Relaxed structures from a DFT study of Mn on Ta's site at the coherent twin boundary on (112) in Ta (Im-3m)

They can include metastable forms and reference structures, such as a clean host or a free molecule. Learned potentials proposed many of the starting structures, and made any amorphous part.

A guest at one site (MnTa155, net moment 1.6 μB), relaxed in r2SCAN with the slip held:
156
Lattice="0 -9.348 0 8.5867 4.674 0 0 0 35.1495" pbc="T T T"
Ta 0.495 -7.014 0.66
Ta 3.354 -7.018 0.663
Ta 0.495 -2.334 0.66
Ta 3.354 -2.33 0.663
Ta 6.218 -2.339 0.665
Ta 6.218 2.339 0.665
Ta 2.407 -4.674 2.004
Ta 5.268 -4.674 2.006
Ta 8.141 -4.674 2.007
Mn 2.409 0 2.004
Ta 5.264 0 2.001
Ta 8.136 0 2.004
Ta 1.455 -7.018 3.344
Ta 1.455 -2.33 3.344
Ta 4.315 -2.332 3.348
Ta 7.18 -2.337 3.346
Ta 4.315 2.332 3.348
Ta 7.18 2.337 3.346
Ta 0.498 -4.674 4.692
Ta 3.361 -4.674 4.687
Ta 6.239 -4.674 4.702
Ta 0.504 0 4.694
Ta 3.358 0 4.687
Ta 6.216 0 4.688
Ta 2.398 -7.014 6.039
Ta 2.398 -2.334 6.039
Ta 5.256 -2.335 6.041
Ta 8.123 -2.341 6.041
Ta 5.256 2.335 6.041
Ta 8.123 2.341 6.041
Ta 4.303 -4.674 7.35
Ta 1.446 0 7.345
Ta 1.441 -4.674 7.353
Ta 7.162 -4.674 7.362
Ta 4.303 0 7.351
Ta 7.168 0 7.351
Ta 0.585 -7.011 8.756
Ta 3.447 -7.012 8.756
Ta 0.585 -2.337 8.756
Ta 3.447 -2.336 8.756
Ta 6.308 -2.337 8.756
Ta 6.308 2.337 8.756
Ta 2.016 -4.674 10.107
Ta 4.879 -4.674 10.104
Ta 7.74 -4.674 10.108
Ta 2.014 0 10.102
Ta 4.88 0 10.108
Ta 7.741 0 10.104
Ta 0.009 -7.01 11.51
Ta 2.871 -7.012 11.51
Ta 0.009 -2.338 11.51
Ta 2.871 -2.336 11.51
Ta 5.733 -2.338 11.512
Ta 5.733 2.338 11.512
Ta 0.961 -4.674 12.819
Ta 3.823 -4.674 12.818
Ta 6.685 -4.674 12.82
Ta 0.961 0 12.818
Ta 3.824 0 12.82
Ta 6.685 0 12.818
Ta 1.926 -7.011 14.174
Ta 1.926 -2.337 14.174
Ta 4.788 -2.337 14.175
Ta 7.65 -2.337 14.175
Ta 4.788 2.337 14.175
Ta 7.65 2.337 14.175
Ta 0.022 -4.674 15.526
Ta 2.885 -4.674 15.526
Ta 5.747 -4.674 15.526
Ta 0.022 0 15.526
Ta 2.885 0 15.526
Ta 5.747 0 15.526
Ta 0.977 -7.011 16.876
Ta 3.84 -7.011 16.877
Ta 0.977 -2.337 16.876
Ta 3.84 -2.337 16.877
Ta 6.702 -2.337 16.876
Ta 6.702 2.337 16.876
Ta 1.926 -4.674 18.228
Ta 4.789 -4.674 18.228
Ta 7.651 -4.674 18.228
Ta 1.926 0 18.228
Ta 4.789 0 18.228
Ta 7.651 0 18.228
Ta 0.013 -7.011 19.58
Ta 2.875 -7.011 19.58
Ta 0.013 -2.337 19.58
Ta 2.875 -2.337 19.58
Ta 5.738 -2.337 19.58
Ta 5.738 2.337 19.58
Ta 0.969 -4.674 20.93
Ta 3.831 -4.674 20.93
Ta 6.693 -4.674 20.93
Ta 0.969 0 20.93
Ta 3.831 0 20.93
Ta 6.693 0 20.93
Ta 1.927 -7.011 22.282
Ta 1.927 -2.337 22.282
Ta 4.789 -2.337 22.281
Ta 7.652 -2.337 22.281
Ta 4.789 2.337 22.281
Ta 7.652 2.337 22.281
Ta 0.031 -4.674 23.637
Ta 2.893 -4.674 23.638
Ta 5.755 -4.674 23.637
Ta 0.03 0 23.638
Ta 2.893 0 23.637
Ta 5.755 0 23.636
Ta 0.982 -7.011 24.946
Ta 3.844 -7.011 24.946
Ta 0.982 -2.337 24.946
Ta 3.844 -2.337 24.946
Ta 6.706 -2.337 24.945
Ta 6.706 2.337 24.945
Ta 4.698 -4.674 26.35
Ta 1.837 0 26.35
Ta 4.699 0 26.349
Ta 7.561 0 26.349
Ta 1.836 -4.674 26.351
Ta 7.561 -4.674 26.351
Ta 0.406 -7.012 27.699
Ta 3.267 -7.011 27.7
Ta 0.406 -2.336 27.699
Ta 3.267 -2.337 27.7
Ta 6.13 -2.337 27.698
Ta 6.13 2.337 27.698
Ta 2.413 -4.674 29.106
Ta 5.275 -4.674 29.103
Ta 8.137 -4.674 29.106
Ta 2.411 0 29.105
Ta 5.273 0 29.103
Ta 8.137 0 29.104
Ta 1.461 -7.012 30.413
Ta 1.461 -2.336 30.413
Ta 4.323 -2.337 30.412
Ta 7.186 -2.337 30.412
Ta 4.323 2.337 30.412
Ta 7.186 2.337 30.412
Ta 0.496 -4.674 31.769
Ta 3.358 -4.674 31.769
Ta 6.217 -4.674 31.768
Ta 0.495 0 31.771
Ta 3.355 0 31.773
Ta 6.222 0 31.756
Ta 2.395 -7.012 33.123
Ta 2.395 -2.336 33.123
Ta 5.256 -2.332 33.123
Ta 8.124 -2.34 33.12
Ta 5.256 2.332 33.123
Ta 8.124 2.34 33.12
Ta 1.441 -4.674 34.472
Ta 4.303 -4.674 34.466
Ta 7.175 -4.674 34.468
Ta 1.446 0 34.471
Ta 4.3 0 34.465
Ta 7.146 0 34.456

A guest at one site (MnTa155, net moment 1.8 μB), relaxed in r2SCAN with the slip held:
156
Lattice="0 -9.348 0 8.5867 4.674 0 0 0 35.1495" pbc="T T T"
Ta 0.496 -7.011 0.664
Ta 3.357 -7.011 0.663
Ta 0.498 -2.337 0.666
Ta 3.359 -2.337 0.664
Ta 6.219 -2.337 0.665
Ta 6.222 2.337 0.665
Ta 2.408 -4.675 2.017
Ta 5.272 -4.675 2.016
Ta 8.134 -4.673 2.015
Ta 2.408 0.001 2.017
Ta 5.272 0.001 2.016
Ta 8.134 -0.001 2.015
Ta 1.448 -7.011 3.368
Ta 1.454 -2.337 3.367
Ta 4.314 -2.337 3.368
Ta 7.174 -2.337 3.369
Ta 4.317 2.337 3.356
Ta 7.178 2.337 3.365
Ta 0.491 -4.676 4.72
Ta 3.352 -4.678 4.724
Ta 6.216 -4.673 4.717
Ta 0.491 0.002 4.72
Ta 3.352 0.004 4.724
Ta 6.216 -0.001 4.717
Ta 2.396 -7.011 6.075
Ta 2.392 -2.337 6.065
Ta 5.254 -2.337 6.073
Ta 8.112 -2.337 6.076
Ta 5.238 2.337 6.065
Ta 8.118 2.337 6.072
Ta 1.431 -4.684 7.369
Ta 4.292 -4.683 7.382
Ta 7.16 -4.687 7.366
Ta 1.431 0.01 7.369
Ta 4.292 0.009 7.382
Ta 7.16 0.013 7.366
Mn 0.592 -7.011 8.723
Ta 3.419 -7.011 8.786
Ta 0.589 -2.337 8.774
Ta 3.452 -2.337 8.77
Ta 6.339 -2.337 8.764
Ta 6.306 2.337 8.774
Ta 2.013 -4.696 10.102
Ta 4.879 -4.674 10.118
Ta 7.736 -4.657 10.099
Ta 2.013 0.022 10.102
Ta 4.879 0 10.118
Ta 7.736 -0.017 10.099
Ta 0.019 -7.011 11.46
Ta 2.885 -7.011 11.54
Ta 0.007 -2.337 11.506
Ta 2.864 -2.337 11.506
Ta 5.741 -2.337 11.498
Ta 5.731 2.337 11.524
Ta 0.955 -4.684 12.8
Ta 3.822 -4.669 12.821
Ta 6.69 -4.665 12.816
Ta 0.955 0.01 12.8
Ta 3.822 -0.005 12.821
Ta 6.69 -0.009 12.816
Ta 1.922 -7.011 14.17
Ta 1.927 -2.337 14.162
Ta 4.79 -2.337 14.172
Ta 7.655 -2.337 14.165
Ta 4.791 2.337 14.182
Ta 7.654 2.337 14.167
Ta 0.023 -4.676 15.515
Ta 2.886 -4.673 15.52
Ta 5.749 -4.671 15.524
Ta 0.023 0.002 15.515
Ta 2.886 -0.001 15.52
Ta 5.749 -0.003 15.524
Ta 0.977 -7.011 16.868
Ta 3.841 -7.011 16.874
Ta 0.976 -2.337 16.865
Ta 3.836 -2.337 16.872
Ta 6.699 -2.337 16.874
Ta 6.703 2.337 16.866
Ta 1.926 -4.674 18.219
Ta 4.789 -4.673 18.226
Ta 7.65 -4.674 18.222
Ta 1.926 0 18.219
Ta 4.789 -0.001 18.226
Ta 7.65 0 18.222
Ta 0.014 -7.011 19.573
Ta 2.876 -7.011 19.572
Ta 0.012 -2.337 19.571
Ta 2.874 -2.337 19.574
Ta 5.737 -2.337 19.575
Ta 5.738 2.337 19.573
Ta 0.967 -4.673 20.922
Ta 3.829 -4.674 20.925
Ta 6.692 -4.674 20.924
Ta 0.967 -0.001 20.922
Ta 3.829 0 20.925
Ta 6.692 0 20.924
Ta 1.926 -7.011 22.273
Ta 1.926 -2.337 22.274
Ta 4.789 -2.337 22.276
Ta 7.651 -2.337 22.275
Ta 4.788 2.337 22.276
Ta 7.65 2.337 22.275
Ta 0.03 -4.674 23.63
Ta 2.892 -4.674 23.63
Ta 5.754 -4.674 23.631
Ta 0.03 0 23.63
Ta 2.892 0 23.63
Ta 5.754 0 23.631
Ta 0.982 -7.011 24.938
Ta 3.844 -7.011 24.939
Ta 0.982 -2.337 24.938
Ta 3.844 -2.337 24.938
Ta 6.706 -2.337 24.939
Ta 6.706 2.337 24.939
Ta 1.837 -4.674 26.342
Ta 4.7 -4.674 26.343
Ta 7.562 -4.674 26.342
Ta 1.837 0 26.342
Ta 4.7 0 26.343
Ta 7.562 0 26.342
Ta 0.406 -7.011 27.692
Ta 3.269 -7.011 27.692
Ta 0.408 -2.337 27.692
Ta 3.27 -2.337 27.693
Ta 6.131 -2.337 27.692
Ta 6.131 2.337 27.693
Ta 2.414 -4.674 29.096
Ta 5.276 -4.674 29.097
Ta 8.139 -4.674 29.096
Ta 2.414 0 29.096
Ta 5.276 0 29.097
Ta 8.139 0 29.096
Ta 1.464 -7.011 30.405
Ta 1.464 -2.337 30.405
Ta 4.326 -2.337 30.405
Ta 7.188 -2.337 30.405
Ta 4.326 2.337 30.404
Ta 7.188 2.337 30.404
Ta 0.498 -4.674 31.761
Ta 3.361 -4.674 31.761
Ta 6.223 -4.674 31.76
Ta 0.498 0 31.761
Ta 3.361 0 31.761
Ta 6.223 0 31.76
Ta 2.403 -7.011 33.112
Ta 2.402 -2.337 33.112
Ta 5.264 -2.337 33.112
Ta 8.127 -2.337 33.111
Ta 5.265 2.337 33.111
Ta 8.126 2.337 33.111
Ta 1.446 -4.674 34.462
Ta 4.309 -4.674 34.461
Ta 7.171 -4.674 34.461
Ta 1.446 0 34.462
Ta 4.309 0 34.461
Ta 7.171 0 34.461

A guest at one site (MnTa155, net moment 1.6 μB), relaxed in r2SCAN with the slip held:
156
Lattice="0 -9.348 0 8.5867 4.674 0 0 0 35.1495" pbc="T T T"
Ta 0.492 -7.01 0.662
Ta 3.354 -7.011 0.665
Ta 0.492 -2.338 0.662
Ta 3.354 -2.337 0.665
Ta 6.217 -2.335 0.667
Ta 6.217 2.335 0.667
Ta 2.409 -4.674 2.014
Ta 5.266 -4.674 2.017
Ta 8.128 -4.674 2.015
Ta 2.402 0 2.023
Ta 5.271 0 2.009
Ta 8.132 0 2.021
Ta 1.451 -7.009 3.364
Ta 1.451 -2.339 3.364
Ta 4.312 -2.334 3.372
Ta 7.18 -2.341 3.373
Ta 4.312 2.334 3.372
Ta 7.18 2.341 3.373
Ta 0.501 -4.674 4.72
Ta 3.363 -4.674 4.716
Ta 6.232 -4.674 4.722
Ta 0.502 0 4.699
Ta 3.348 0 4.712
Ta 6.202 0 4.711
Ta 2.395 -7.015 6.058
Ta 2.395 -2.333 6.058
Ta 5.262 -2.341 6.069
Ta 8.129 -2.341 6.06
Ta 5.262 2.341 6.069
Ta 8.129 2.341 6.06
Mn 1.47 0 7.3
Ta 1.448 -4.674 7.368
Ta 4.313 -4.674 7.369
Ta 7.207 -4.674 7.383
Ta 4.293 0 7.361
Ta 7.173 0 7.362
Ta 0.591 -7.026 8.745
Ta 0.591 -2.322 8.745
Ta 3.444 -7.017 8.766
Ta 3.444 -2.33 8.766
Ta 6.314 -2.337 8.766
Ta 6.314 2.337 8.766
Ta 2.013 -4.674 10.105
Ta 4.868 -4.674 10.122
Ta 7.695 -4.674 10.143
Ta 1.976 0 10.07
Ta 4.868 0 10.095
Ta 7.752 0 10.101
Ta 0.002 -7.012 11.497
Ta 2.858 -7.031 11.501
Ta 0.002 -2.336 11.497
Ta 2.858 -2.317 11.501
Ta 5.722 -2.335 11.514
Ta 5.722 2.335 11.514
Ta 0.954 -4.674 12.812
Ta 3.811 -4.674 12.82
Ta 6.672 -4.674 12.831
Ta 0.959 0 12.801
Ta 3.825 0 12.808
Ta 6.686 0 12.82
Ta 1.926 -7.013 14.166
Ta 1.926 -2.335 14.166
Ta 4.785 -2.335 14.174
Ta 7.65 -2.336 14.171
Ta 4.785 2.335 14.174
Ta 7.65 2.336 14.171
Ta 0.021 -4.674 15.521
Ta 2.885 -4.674 15.522
Ta 5.747 -4.674 15.524
Ta 0.025 0 15.518
Ta 2.886 0 15.521
Ta 5.747 0 15.526
Ta 0.98 -7.012 16.87
Ta 3.841 -7.012 16.873
Ta 0.98 -2.336 16.87
Ta 3.841 -2.336 16.873
Ta 6.704 -2.337 16.875
Ta 6.704 2.337 16.875
Ta 1.931 -4.674 18.22
Ta 4.793 -4.674 18.224
Ta 7.655 -4.674 18.225
Ta 1.93 0 18.222
Ta 4.792 0 18.227
Ta 7.655 0 18.225
Ta 0.018 -7.011 19.575
Ta 2.88 -7.011 19.574
Ta 0.018 -2.337 19.575
Ta 2.88 -2.337 19.574
Ta 5.743 -2.337 19.576
Ta 5.743 2.337 19.576
Ta 0.973 -4.674 20.924
Ta 3.835 -4.674 20.926
Ta 6.697 -4.674 20.926
Ta 0.973 0 20.925
Ta 3.836 0 20.927
Ta 6.698 0 20.926
Ta 1.932 -7.011 22.276
Ta 1.932 -2.337 22.276
Ta 4.794 -2.337 22.277
Ta 7.657 -2.337 22.277
Ta 4.794 2.337 22.277
Ta 7.657 2.337 22.277
Ta 0.035 -4.674 23.632
Ta 2.897 -4.674 23.632
Ta 5.759 -4.674 23.633
Ta 0.036 0 23.632
Ta 2.898 0 23.632
Ta 5.76 0 23.633
Ta 0.986 -7.011 24.94
Ta 3.848 -7.011 24.941
Ta 0.986 -2.337 24.94
Ta 3.848 -2.337 24.941
Ta 6.71 -2.337 24.941
Ta 6.71 2.337 24.941
Ta 1.839 -4.674 26.344
Ta 4.702 -4.674 26.345
Ta 7.564 -4.674 26.345
Ta 1.839 0 26.343
Ta 4.701 0 26.345
Ta 7.563 0 26.345
Ta 0.405 -7.011 27.694
Ta 3.267 -7.011 27.693
Ta 0.405 -2.337 27.694
Ta 3.267 -2.337 27.693
Ta 6.129 -2.337 27.694
Ta 6.129 2.337 27.694
Ta 2.41 -4.674 29.098
Ta 5.272 -4.674 29.099
Ta 8.134 -4.674 29.099
Ta 2.41 0 29.097
Ta 5.272 0 29.099
Ta 8.134 0 29.098
Ta 1.458 -7.011 30.406
Ta 1.458 -2.337 30.406
Ta 4.321 -2.336 30.407
Ta 7.183 -2.337 30.407
Ta 4.321 2.336 30.407
Ta 7.183 2.337 30.407
Ta 0.492 -4.674 31.762
Ta 3.355 -4.674 31.761
Ta 6.217 -4.674 31.763
Ta 0.493 0 31.76
Ta 3.355 0 31.762
Ta 6.217 0 31.762
Ta 2.395 -7.011 33.112
Ta 2.395 -2.337 33.112
Ta 5.257 -2.337 33.113
Ta 8.119 -2.338 33.113
Ta 5.257 2.337 33.113
Ta 8.119 2.338 33.113
Ta 1.443 -4.674 34.464
Ta 4.304 -4.674 34.463
Ta 7.164 -4.674 34.466
Ta 1.441 0 34.463
Ta 4.303 0 34.465
Ta 7.165 0 34.465

A guest at one site (MnTa155, net moment 1.6 μB), relaxed in r2SCAN with the slip held:
156
Lattice="0 -9.348 0 8.5867 4.674 0 0 0 35.1495" pbc="T T T"
Ta 0.497 -7.011 0.669
Ta 3.354 -7.011 0.671
Ta 0.497 -2.337 0.668
Ta 3.36 -2.337 0.667
Ta 6.219 -2.337 0.669
Ta 6.221 2.337 0.654
Ta 2.405 -4.675 2.021
Ta 5.265 -4.679 2.022
Ta 8.134 -4.67 2.018
Ta 2.405 0.001 2.021
Ta 5.265 0.005 2.022
Ta 8.134 -0.004 2.018
Ta 1.456 -7.011 3.373
Ta 1.447 -2.337 3.371
Ta 4.311 -2.337 3.364
Ta 7.183 -2.337 3.369
Ta 4.306 2.337 3.362
Ta 7.154 2.337 3.353
Ta 0.493 -4.676 4.706
Ta 3.354 -4.68 4.711
Ta 6.218 -4.674 4.713
Ta 0.493 0.002 4.706
Ta 3.354 0.006 4.711
Ta 6.218 0 4.713
Mn 2.398 -7.011 6.065
Ta 2.392 -2.337 6.057
Ta 5.25 -2.337 6.058
Ta 8.125 -2.337 6.059
Ta 5.241 2.337 6.055
Ta 8.116 2.337 6.055
Ta 1.439 -4.676 7.347
Ta 1.439 0.002 7.347
Ta 4.29 -4.688 7.362
Ta 7.163 -4.675 7.36
Ta 4.29 0.014 7.362
Ta 7.163 0.001 7.36
Ta 0.593 -7.011 8.752
Ta 3.443 -7.011 8.758
Ta 0.582 -2.337 8.761
Ta 3.452 -2.337 8.752
Ta 6.333 -2.337 8.764
Ta 6.295 2.337 8.754
Ta 2.019 -4.678 10.096
Ta 4.881 -4.672 10.098
Ta 7.746 -4.676 10.105
Ta 2.019 0.004 10.096
Ta 4.881 -0.002 10.098
Ta 7.746 0.002 10.105
Ta 0.014 -7.011 11.506
Ta 2.875 -7.011 11.508
Ta 0.01 -2.337 11.512
Ta 2.872 -2.337 11.503
Ta 5.738 -2.337 11.508
Ta 5.734 2.337 11.51
Ta 0.963 -4.674 12.816
Ta 3.826 -4.673 12.815
Ta 6.688 -4.672 12.819
Ta 0.963 0 12.816
Ta 3.826 -0.001 12.815
Ta 6.688 -0.002 12.819
Ta 1.929 -7.011 14.169
Ta 1.929 -2.337 14.171
Ta 4.791 -2.337 14.171
Ta 7.653 -2.337 14.172
Ta 4.79 2.337 14.172
Ta 7.651 2.337 14.172
Ta 0.022 -4.674 15.524
Ta 2.885 -4.673 15.522
Ta 5.747 -4.674 15.524
Ta 0.022 0 15.524
Ta 2.885 0 15.522
Ta 5.747 0 15.524
Ta 0.976 -7.011 16.873
Ta 3.838 -7.011 16.872
Ta 0.977 -2.337 16.873
Ta 3.839 -2.337 16.872
Ta 6.702 -2.337 16.874
Ta 6.701 2.337 16.873
Ta 1.925 -4.674 18.224
Ta 4.787 -4.674 18.224
Ta 7.65 -4.674 18.225
Ta 1.925 0 18.224
Ta 4.787 0 18.224
Ta 7.65 0 18.225
Ta 0.011 -7.011 19.575
Ta 2.873 -7.011 19.576
Ta 0.012 -2.337 19.576
Ta 2.874 -2.337 19.576
Ta 5.736 -2.337 19.576
Ta 5.736 2.337 19.576
Ta 0.966 -4.674 20.926
Ta 3.829 -4.674 20.926
Ta 6.691 -4.674 20.926
Ta 0.966 0 20.926
Ta 3.829 0 20.926
Ta 6.691 0 20.926
Ta 1.925 -7.011 22.277
Ta 1.925 -2.337 22.277
Ta 4.787 -2.337 22.277
Ta 7.65 -2.337 22.277
Ta 4.787 2.337 22.277
Ta 7.65 2.337 22.277
Ta 0.029 -4.674 23.633
Ta 2.891 -4.674 23.633
Ta 5.753 -4.674 23.633
Ta 0.029 0 23.633
Ta 2.891 0 23.633
Ta 5.753 0 23.633
Ta 0.98 -7.011 24.941
Ta 3.842 -7.011 24.941
Ta 0.981 -2.337 24.941
Ta 3.843 -2.337 24.941
Ta 6.705 -2.337 24.941
Ta 6.705 2.337 24.941
Ta 1.836 -4.674 26.345
Ta 4.699 -4.674 26.345
Ta 7.561 -4.674 26.345
Ta 1.836 0 26.345
Ta 4.699 0 26.345
Ta 7.561 0 26.345
Ta 0.407 -7.011 27.695
Ta 3.27 -7.011 27.695
Ta 0.408 -2.337 27.695
Ta 3.27 -2.337 27.695
Ta 6.132 -2.337 27.695
Ta 6.133 2.337 27.695
Ta 2.415 -4.674 29.099
Ta 5.277 -4.674 29.099
Ta 8.14 -4.674 29.099
Ta 2.415 0 29.099
Ta 5.277 0 29.099
Ta 8.14 0 29.099
Ta 1.464 -7.011 30.407
Ta 1.465 -2.337 30.408
Ta 4.327 -2.337 30.407
Ta 7.189 -2.337 30.407
Ta 4.327 2.337 30.408
Ta 7.189 2.337 30.407
Ta 0.499 -4.675 31.762
Ta 3.361 -4.674 31.763
Ta 6.223 -4.674 31.762
Ta 0.499 0.001 31.762
Ta 3.361 0 31.763
Ta 6.223 0 31.762
Ta 2.401 -7.011 33.116
Ta 2.404 -2.337 33.116
Ta 5.264 -2.337 33.114
Ta 8.125 -2.337 33.115
Ta 5.263 2.337 33.113
Ta 8.127 2.337 33.115
Ta 1.445 -4.675 34.465
Ta 4.307 -4.674 34.465
Ta 7.171 -4.674 34.464
Ta 1.445 0.001 34.465
Ta 4.307 0 34.465
Ta 7.171 0 34.464

A guest at one site (MnTa155, net moment 1.4 μB), relaxed in r2SCAN with the slip held:
156
Lattice="0 -9.348 0 8.5867 4.674 0 0 0 35.1495" pbc="T T T"
Mn 0.495 -7.011 0.655
Ta 3.349 -7.011 0.655
Ta 0.495 -2.337 0.655
Ta 3.355 -2.337 0.655
Ta 6.228 -2.337 0.654
Ta 6.222 2.337 0.654
Ta 2.409 -4.676 1.997
Ta 5.272 -4.675 1.995
Ta 8.136 -4.667 1.996
Ta 2.409 0.002 1.997
Ta 5.272 0.001 1.995
Ta 8.136 -0.007 1.996
Ta 1.453 -7.011 3.334
Ta 1.458 -2.337 3.337
Ta 7.186 -2.337 3.34
Ta 4.312 2.337 3.341
Ta 7.183 2.337 3.344
Ta 4.337 -2.337 3.351
Ta 0.501 -4.676 4.685
Ta 3.359 -4.676 4.687
Ta 6.226 -4.669 4.686
Ta 0.501 0.002 4.685
Ta 3.359 0.002 4.687
Ta 6.226 -0.005 4.686
Ta 2.395 -7.011 6.041
Ta 2.393 -2.337 6.043
Ta 8.121 -2.337 6.039
Ta 5.258 2.337 6.044
Ta 8.118 2.337 6.045
Ta 5.254 -2.337 6.054
Ta 1.443 -4.674 7.353
Ta 4.305 -4.673 7.354
Ta 7.168 -4.673 7.353
Ta 1.443 0 7.353
Ta 4.305 -0.001 7.354
Ta 7.168 -0.001 7.353
Ta 0.587 -7.011 8.756
Ta 3.449 -7.011 8.757
Ta 0.585 -2.337 8.756
Ta 3.448 -2.337 8.757
Ta 6.311 -2.337 8.759
Ta 6.31 2.337 8.759
Ta 2.017 -4.674 10.108
Ta 4.879 -4.674 10.108
Ta 7.741 -4.674 10.107
Ta 2.017 0 10.108
Ta 4.879 0 10.108
Ta 7.741 0 10.107
Ta 0.011 -7.011 11.511
Ta 2.872 -7.011 11.512
Ta 0.01 -2.337 11.511
Ta 2.872 -2.337 11.512
Ta 5.735 -2.337 11.513
Ta 5.734 2.337 11.511
Ta 0.961 -4.674 12.82
Ta 3.823 -4.674 12.82
Ta 6.685 -4.674 12.82
Ta 0.961 0 12.82
Ta 3.823 0 12.82
Ta 6.685 0 12.82
Ta 1.926 -7.011 14.176
Ta 1.926 -2.337 14.176
Ta 4.788 -2.337 14.176
Ta 7.651 -2.337 14.176
Ta 4.788 2.337 14.176
Ta 7.651 2.337 14.176
Ta 0.022 -4.674 15.527
Ta 2.884 -4.674 15.527
Ta 5.747 -4.674 15.527
Ta 0.022 0 15.527
Ta 2.884 0 15.527
Ta 5.747 0 15.527
Ta 0.978 -7.011 16.877
Ta 3.84 -7.011 16.878
Ta 0.977 -2.337 16.878
Ta 3.84 -2.337 16.878
Ta 6.702 -2.337 16.878
Ta 6.702 2.337 16.877
Ta 1.926 -4.674 18.229
Ta 4.789 -4.674 18.229
Ta 7.651 -4.674 18.229
Ta 1.926 0 18.229
Ta 4.789 0 18.229
Ta 7.651 0 18.229
Ta 0.013 -7.011 19.581
Ta 2.876 -7.011 19.581
Ta 0.013 -2.337 19.581
Ta 2.876 -2.337 19.581
Ta 5.738 -2.337 19.581
Ta 5.738 2.337 19.581
Ta 0.969 -4.674 20.932
Ta 3.831 -4.674 20.932
Ta 6.693 -4.674 20.931
Ta 0.969 0 20.932
Ta 3.831 0 20.932
Ta 6.693 0 20.931
Ta 1.927 -7.011 22.283
Ta 1.927 -2.337 22.283
Ta 4.789 -2.337 22.283
Ta 7.651 -2.337 22.283
Ta 4.789 2.337 22.282
Ta 7.651 2.337 22.283
Ta 0.03 -4.674 23.639
Ta 2.892 -4.674 23.638
Ta 5.755 -4.674 23.639
Ta 0.03 0 23.639
Ta 2.892 0 23.638
Ta 5.755 0 23.639
Ta 0.98 -7.011 24.948
Ta 3.843 -7.011 24.946
Ta 0.981 -2.337 24.948
Ta 3.843 -2.337 24.947
Ta 6.705 -2.337 24.947
Ta 6.706 2.337 24.947
Ta 1.836 -4.674 26.351
Ta 4.698 -4.674 26.351
Ta 7.561 -4.674 26.35
Ta 1.836 0 26.351
Ta 4.698 0 26.351
Ta 7.561 0 26.35
Ta 0.404 -7.011 27.703
Ta 3.266 -7.011 27.7
Ta 0.406 -2.337 27.703
Ta 3.267 -2.337 27.7
Ta 6.128 -2.337 27.702
Ta 6.13 2.337 27.702
Ta 2.409 -4.675 29.106
Ta 5.273 -4.675 29.105
Ta 8.135 -4.674 29.106
Ta 2.409 0.001 29.106
Ta 5.273 0.001 29.105
Ta 8.135 0 29.106
Ta 1.456 -7.011 30.42
Ta 1.46 -2.337 30.414
Ta 4.319 -2.337 30.414
Ta 7.182 -2.337 30.417
Ta 4.324 2.337 30.404
Ta 7.184 2.337 30.415
Ta 0.49 -4.676 31.774
Ta 3.351 -4.679 31.773
Ta 6.219 -4.672 31.772
Ta 0.49 0.002 31.774
Ta 3.351 0.005 31.773
Ta 6.219 -0.002 31.772
Ta 2.391 -7.011 33.118
Ta 2.394 -2.337 33.115
Ta 5.265 -2.337 33.118
Ta 8.125 -2.337 33.124
Ta 5.24 2.337 33.108
Ta 8.12 2.337 33.122
Ta 1.441 -4.681 34.463
Ta 4.305 -4.673 34.464
Ta 7.169 -4.672 34.462
Ta 1.441 0.007 34.463
Ta 4.305 -0.001 34.464
Ta 7.169 -0.002 34.462
